Relaxed surfaces of OTe19Ba20 (P-1)

Miller indices refer to the conventional cell with roughly a = 14.0 Å, b = 14.0 Å, c = 19.2 Å, alpha = 68.6°, beta = 79.5°, gamma = 90.0°. A slab's termination, or an adsorbate's site, needn't be the most stable one. Unless it was free, the lattice is the bulk crystal's, which may come from another functional.

A (001) slab with H added as an adsorbate (40 Ba, 1 H, 2 O and 38 Te atoms), relaxed in RPBE with the first 64 atoms held:
81
Lattice="14.3169 0 0 0.1013 14.3247 0 0 0 31.5663" pbc="T T F"
Te 5.395 3.629 7.325
Te 12.596 10.788 7.339
Te 5.484 10.95 7.333
Te 9.053 0.102 7.38
Te 12.709 3.671 7.362
Te 9.017 7.225 7.374
Te 1.89 7.294 7.367
Ba 5.712 0.106 7.498
Ba 9.096 3.647 7.466
Ba 1.877 3.954 7.508
Ba 5.435 7.334 7.458
Ba 12.635 7.286 7.47
Ba 9.096 10.848 7.457
Ba 13.17 0.006 7.583
Ba 1.813 11.475 7.58
O 1.192 13.712 8.05
Ba 9.032 0.048 10.909
Te 5.339 0.062 10.899
Te 1.841 3.611 10.923
Ba 5.414 3.644 10.945
Te 5.421 7.229 10.943
Ba 9.01 7.216 10.947
Ba 1.84 7.287 10.891
Ba 5.435 10.81 10.932
Te 9.022 10.801 10.949
Ba 12.608 10.825 10.901
Te 1.864 10.885 10.939
Te 12.602 0.054 10.961
Te 8.987 3.624 10.954
Ba 12.573 3.613 10.956
Te 12.588 7.227 10.967
Ba 1.773 0.065 11.161
Ba 5.407 0.06 14.54
Te 8.962 0.066 14.514
Ba 12.524 0.056 14.536
Ba 1.827 3.646 14.533
Te 5.398 3.643 14.517
Ba 8.985 3.646 14.533
Te 12.572 3.649 14.55
Te 1.843 7.222 14.472
Ba 5.446 7.236 14.531
Ba 12.564 7.232 14.526
Ba 1.877 10.808 14.533
Te 5.454 10.815 14.534
Ba 9.036 10.808 14.533
Te 12.618 10.801 14.532
Te 1.81 0.07 14.594
Te 9.008 7.225 14.552
Ba 1.881 7.227 17.905
Te 5.383 0.065 18.1
Ba 8.96 0.076 18.12
Te 12.55 0.063 18.123
Ba 12.556 3.648 18.122
Te 1.813 3.68 18.143
Ba 5.397 3.678 18.11
Te 8.983 3.667 18.112
Te 5.369 7.237 18.106
Te 1.89 10.731 18.127
Te 9.049 10.815 18.117
Ba 12.636 10.806 18.134
Ba 1.813 0.005 18.176
Ba 8.938 7.244 18.158
Te 12.631 7.229 18.167
Ba 5.464 10.791 18.165
Ba 1.802 3.255 21.539
Ba 12.197 7.212 21.55
Ba 5.416 0.073 21.56
Ba 8.91 3.642 21.569
Ba 5.231 7.355 21.568
Ba 2.003 10.609 21.572
Ba 9.044 10.846 21.574
Ba 12.629 14.321 21.578
Te 8.981 0.094 21.73
Te 5.271 3.715 21.748
Te 8.858 7.231 21.744
O 2.668 8.03 21.667
Te 5.528 10.88 21.745
Te 12.619 3.704 21.78
Te 12.68 10.681 21.774
Te 1.904 14.241 21.755
H 2.087 7.454 22.189

A (001) slab (40 Ba, 2 O and 38 Te atoms), relaxed in RPBE with the first 64 atoms held:
80
Lattice="14.3169 0 0 0.1013 14.3247 0 0 0 31.5663" pbc="T T F"
Te 5.395 3.629 7.325
Te 12.596 10.788 7.339
Te 5.484 10.95 7.333
Te 9.053 0.102 7.38
Te 12.709 3.671 7.362
Te 9.017 7.225 7.374
Te 1.89 7.294 7.367
Ba 5.712 0.106 7.498
Ba 9.096 3.647 7.466
Ba 1.877 3.954 7.508
Ba 5.435 7.334 7.458
Ba 12.635 7.286 7.47
Ba 9.096 10.848 7.457
Ba 13.17 0.006 7.583
Ba 1.813 11.475 7.58
O 1.192 13.712 8.05
Ba 9.032 0.048 10.909
Te 5.339 0.062 10.899
Te 1.841 3.611 10.923
Ba 5.414 3.644 10.945
Te 5.421 7.229 10.943
Ba 9.01 7.216 10.947
Ba 1.84 7.287 10.891
Ba 5.435 10.81 10.932
Te 9.022 10.801 10.949
Ba 12.608 10.825 10.901
Te 1.864 10.885 10.939
Te 12.602 0.054 10.961
Te 8.987 3.624 10.954
Ba 12.573 3.613 10.956
Te 12.588 7.227 10.967
Ba 1.773 0.065 11.161
Ba 5.407 0.06 14.54
Te 8.962 0.066 14.514
Ba 12.524 0.056 14.536
Ba 1.827 3.646 14.533
Te 5.398 3.643 14.517
Ba 8.985 3.646 14.533
Te 12.572 3.649 14.55
Te 1.843 7.222 14.472
Ba 5.446 7.236 14.531
Ba 12.564 7.232 14.526
Ba 1.877 10.808 14.533
Te 5.454 10.815 14.534
Ba 9.036 10.808 14.533
Te 12.618 10.801 14.532
Te 1.81 0.07 14.594
Te 9.008 7.225 14.552
Ba 1.881 7.227 17.905
Te 5.383 0.065 18.1
Ba 8.96 0.076 18.12
Te 12.55 0.063 18.123
Ba 12.556 3.648 18.122
Te 1.813 3.68 18.143
Ba 5.397 3.678 18.11
Te 8.983 3.667 18.112
Te 5.369 7.237 18.106
Te 1.89 10.731 18.127
Te 9.049 10.815 18.117
Ba 12.636 10.806 18.134
Ba 1.813 0.005 18.176
Ba 8.938 7.244 18.158
Te 12.631 7.229 18.167
Ba 5.464 10.791 18.165
O 2.553 7.895 20.993
Ba 4.792 7.28 21.476
Ba 1.935 10.132 21.479
Ba 5.333 0.002 21.598
Ba 1.778 3.335 21.559
Ba 8.872 3.642 21.599
Ba 12.256 7.186 21.568
Ba 8.973 10.767 21.61
Ba 12.635 14.281 21.608
Te 8.953 0.065 21.694
Te 5.26 3.618 21.705
Te 12.574 3.663 21.744
Te 8.914 7.186 21.688
Te 12.586 10.664 21.734
Te 5.472 10.822 21.731
Te 1.86 14.32 21.7
